Relaxed crystal structures

Ba2GaSnN (P21/m), relaxed in r2SCAN+rVV10:
{"group": "P2_1/m", "cell": {"a": 7.396, "b": 4.38, "c": 9.489, "beta": 109.21}, "sites": [["Ba", "2e", 0.1926, 0.25, 0.3742], ["Ba", "2e", 0.1989, 0.25, 0.964], ["Ga", "2e", 0.5517, 0.25, 0.7612], ["Sn", "2e", 0.6641, 0.25, 0.2978], ["N", "2e", 0.8201, 0.25, 0.8317]]}

BaGaSn (P3m1), relaxed in r2SCAN+rVV10:
{"group": "P3m1", "cell": {"a": 4.57, "c": 5.211}, "sites": [["Ba", "1a", 0, 0, 0], ["Ga", "1b", "1/3", "2/3", 0.5759], ["Sn", "1c", "2/3", "1/3", 0.4667]]}

BaMgGa3 (I-4m2), relaxed in r2SCAN+rVV10:
{"group": "I-4m2", "cell": {"a": 4.522, "c": 11.419}, "sites": [["Ba", "2a", 0, 0, 0], ["Mg", "2c", 0, 0.5, 0.25], ["Ga", "2d", 0, 0.5, 0.75], ["Ga", "4e", 0, 0, 0.3855]]}

Li2BaGa2 (I4/mmm), relaxed in r2SCAN+rVV10:
{"group": "I4/mmm", "cell": {"a": 4.973, "c": 9.575}, "sites": [["Ba", "2a", 0, 0, 0], ["Li", "4d", 0, 0.5, 0.25], ["Ga", "4e", 0, 0, 0.3738]]}

Li5Ba3Ga (P-62m), relaxed in r2SCAN+rVV10:
{"group": "P-62m", "cell": {"a": 8.386, "c": 5.081}, "sites": [["Ba", "3g", 0.6013, 0, 0.5], ["Ga", "1b", 0, 0, 0.5], ["Li", "3f", 0.2023, 0, 0], ["Li", "2c", "1/3", "2/3", 0]]}

BaPd2Ga (P63/mmc), relaxed in r2SCAN+rVV10:
{"group": "P6_3/mmc", "cell": {"a": 4.401, "c": 11.065}, "sites": [["Ba", "2c", "1/3", "2/3", 0.25], ["Ga", "2a", 0, 0, 0], ["Pd", "4f", "1/3", "2/3", 0.9544]]}

Ba2Pd4GaSn (P-3m1), relaxed in r2SCAN+rVV10:
{"group": "P-3m1", "cell": {"a": 4.515, "c": 11.086}, "sites": [["Ba", "2d", "1/3", "2/3", 0.2458], ["Ga", "1a", 0, 0, 0], ["Sn", "1b", 0, 0, 0.5], ["Pd", "2d", "1/3", "2/3", 0.96], ["Pd", "2d", "1/3", "2/3", 0.5482]]}

BaPd2Ga (Pmmn), relaxed in r2SCAN+rVV10:
{"group": "Pmmn", "origin": 2, "cell": {"a": 4.341, "b": 6.982, "c": 6.122}, "sites": [["Ba", "2b", 0.25, 0.75, 0.3612], ["Ga", "2a", 0.25, 0.25, 0.1216], ["Pd", "4e", 0.25, 0.5548, 0.8741]]}

BaRh2Ga (P63/mmc), relaxed in r2SCAN+rVV10:
{"group": "P6_3/mmc", "cell": {"a": 4.416, "c": 11.085}, "sites": [["Ba", "2c", "1/3", "2/3", 0.25], ["Ga", "2a", 0, 0, 0], ["Rh", "4f", "1/3", "2/3", 0.9799]]}

BaRh2Ga (Pmmn), relaxed in r2SCAN+rVV10:
{"group": "Pmmn", "origin": 2, "cell": {"a": 4.383, "b": 7.304, "c": 5.843}, "sites": [["Ba", "2b", 0.25, 0.75, 0.3973], ["Ga", "2a", 0.25, 0.25, 0.0859], ["Rh", "4e", 0.25, 0.5673, 0.9215]]}

BaRh2Sb (P63/mmc), relaxed in r2SCAN+rVV10:
{"group": "P6_3/mmc", "cell": {"a": 4.506, "c": 11.076}, "sites": [["Ba", "2c", "1/3", "2/3", 0.25], ["Sb", "2a", 0, 0, 0], ["Rh", "4f", "1/3", "2/3", 0.9583]]}

Ba2Rh4GaSn (P-3m1), relaxed in r2SCAN+rVV10:
{"group": "P-3m1", "cell": {"a": 4.461, "c": 11.171}, "sites": [["Ba", "2d", "1/3", "2/3", 0.2552], ["Ga", "1a", 0, 0, 0], ["Sn", "1b", 0, 0, 0.5], ["Rh", "2d", "1/3", "2/3", 0.9867], ["Rh", "2d", "1/3", "2/3", 0.5456]]}

Ba2Rh4CdGa (P-3m1), relaxed in r2SCAN+rVV10:
{"group": "P-3m1", "cell": {"a": 4.531, "c": 10.956}, "sites": [["Ba", "2d", "1/3", "2/3", 0.2514], ["Ga", "1a", 0, 0, 0], ["Cd", "1b", 0, 0, 0.5], ["Rh", "2d", "1/3", "2/3", 0.9833], ["Rh", "2d", "1/3", "2/3", 0.5151]]}

Ba2Rh4GaSb (P-3m1), relaxed in r2SCAN+rVV10:
{"group": "P-3m1", "cell": {"a": 4.458, "c": 11.132}, "sites": [["Ba", "2d", "1/3", "2/3", 0.2532], ["Ga", "1a", 0, 0, 0], ["Sb", "1b", 0, 0, 0.5], ["Rh", "2d", "1/3", "2/3", 0.9853], ["Rh", "2d", "1/3", "2/3", 0.5448]]}

Ba2Pd4GaSn (Pnnm), relaxed in r2SCAN+rVV10:
{"group": "Pnnm", "cell": {"a": 7.845, "b": 11.072, "c": 4.497}, "sites": [["Ga", "2a", 0, 0, 0], ["Sn", "2c", 0, 0.5, 0], ["Ba", "4g", 0.3345, 0.2505, 0], ["Pd", "4g", 0.3224, 0.9553, 0], ["Pd", "4g", 0.3407, 0.544, 0]]}

Ba2Pd4GaSn (P2/m), relaxed in r2SCAN+rVV10:
{"group": "P2/m", "cell": {"a": 7.815, "b": 4.505, "c": 6.113, "beta": 115.14}, "sites": [["Ga", "1a", 0, 0, 0], ["Sn", "1e", 0.5, 0.5, 0], ["Ba", "1g", 0.5, 0, 0.5], ["Ba", "1f", 0, 0.5, 0.5], ["Pd", "2m", 0.2928, 0, 0.91], ["Pd", "2n", 0.189, 0.5, 0.09]]}

Ba2Pd4GaSn (Pmm2), relaxed in r2SCAN+rVV10:
{"group": "Pmm2", "cell": {"a": 4.5, "b": 7.091, "c": 6.093}, "sites": [["Ga", "1a", 0, 0, 0.118], ["Sn", "1d", 0.5, 0.5, 0.8491], ["Ba", "1b", 0, 0.5, 0.3487], ["Ba", "1c", 0.5, 0, 0.632], ["Pd", "2g", 0, 0.2968, 0.8736], ["Pd", "2h", 0.5, 0.1882, 0.1156]]}

Ba2Pd4GaSn (Pmm2), relaxed in r2SCAN:
{"group": "Pmm2", "cell": {"a": 4.523, "b": 7.145, "c": 6.141}, "sites": [["Ga", "1a", 0, 0, 0.118], ["Sn", "1d", 0.5, 0.5, 0.8561], ["Ba", "1b", 0, 0.5, 0.3527], ["Ba", "1c", 0.5, 0, 0.6364], ["Pd", "2g", 0, 0.298, 0.8794], ["Pd", "2h", 0.5, 0.1873, 0.1178]]}

Ba2Pd4GaSn (Pmm2), relaxed in PBEsol:
{"group": "Pmm2", "cell": {"a": 4.479, "b": 7.101, "c": 6.033}, "sites": [["Ga", "1a", 0, 0, 0.119], ["Sn", "1d", 0.5, 0.5, 0.855], ["Ba", "1b", 0, 0.5, 0.3512], ["Ba", "1c", 0.5, 0, 0.6362], ["Pd", "2g", 0, 0.2981, 0.8763], ["Pd", "2h", 0.5, 0.1877, 0.1187]]}

Ba2Pd4GaSn (P21/m), relaxed in r2SCAN+rVV10:
{"group": "P2_1/m", "cell": {"a": 8.991, "b": 7.102, "c": 6.089, "beta": 90.04}, "sites": [["Ga", "2e", 0.1241, 0.25, 0.117], ["Sn", "2e", 0.6246, 0.25, 0.1476], ["Ba", "2e", 0.1227, 0.75, 0.3566], ["Ba", "2e", 0.6279, 0.75, 0.3588], ["Pd", "4f", 0.1177, 0.5545, 0.8759], ["Pd", "4f", 0.6337, 0.5572, 0.8802]]}

Ba2Pd4GaSn (P21/m), relaxed in r2SCAN+rVV10:
{"group": "P2_1/m", "cell": {"a": 7.868, "b": 7.023, "c": 6.488, "beta": 91.82}, "sites": [["Ba", "2e", 0.0284, 0.25, 0.1511], ["Ba", "2e", 0.4888, 0.25, 0.3588], ["Ga", "2e", 0.3741, 0.25, 0.8536], ["Sn", "2e", 0.854, 0.25, 0.649], ["Pd", "4f", 0.1641, 0.0555, 0.62], ["Pd", "4f", 0.6604, 0.0587, 0.9409]]}
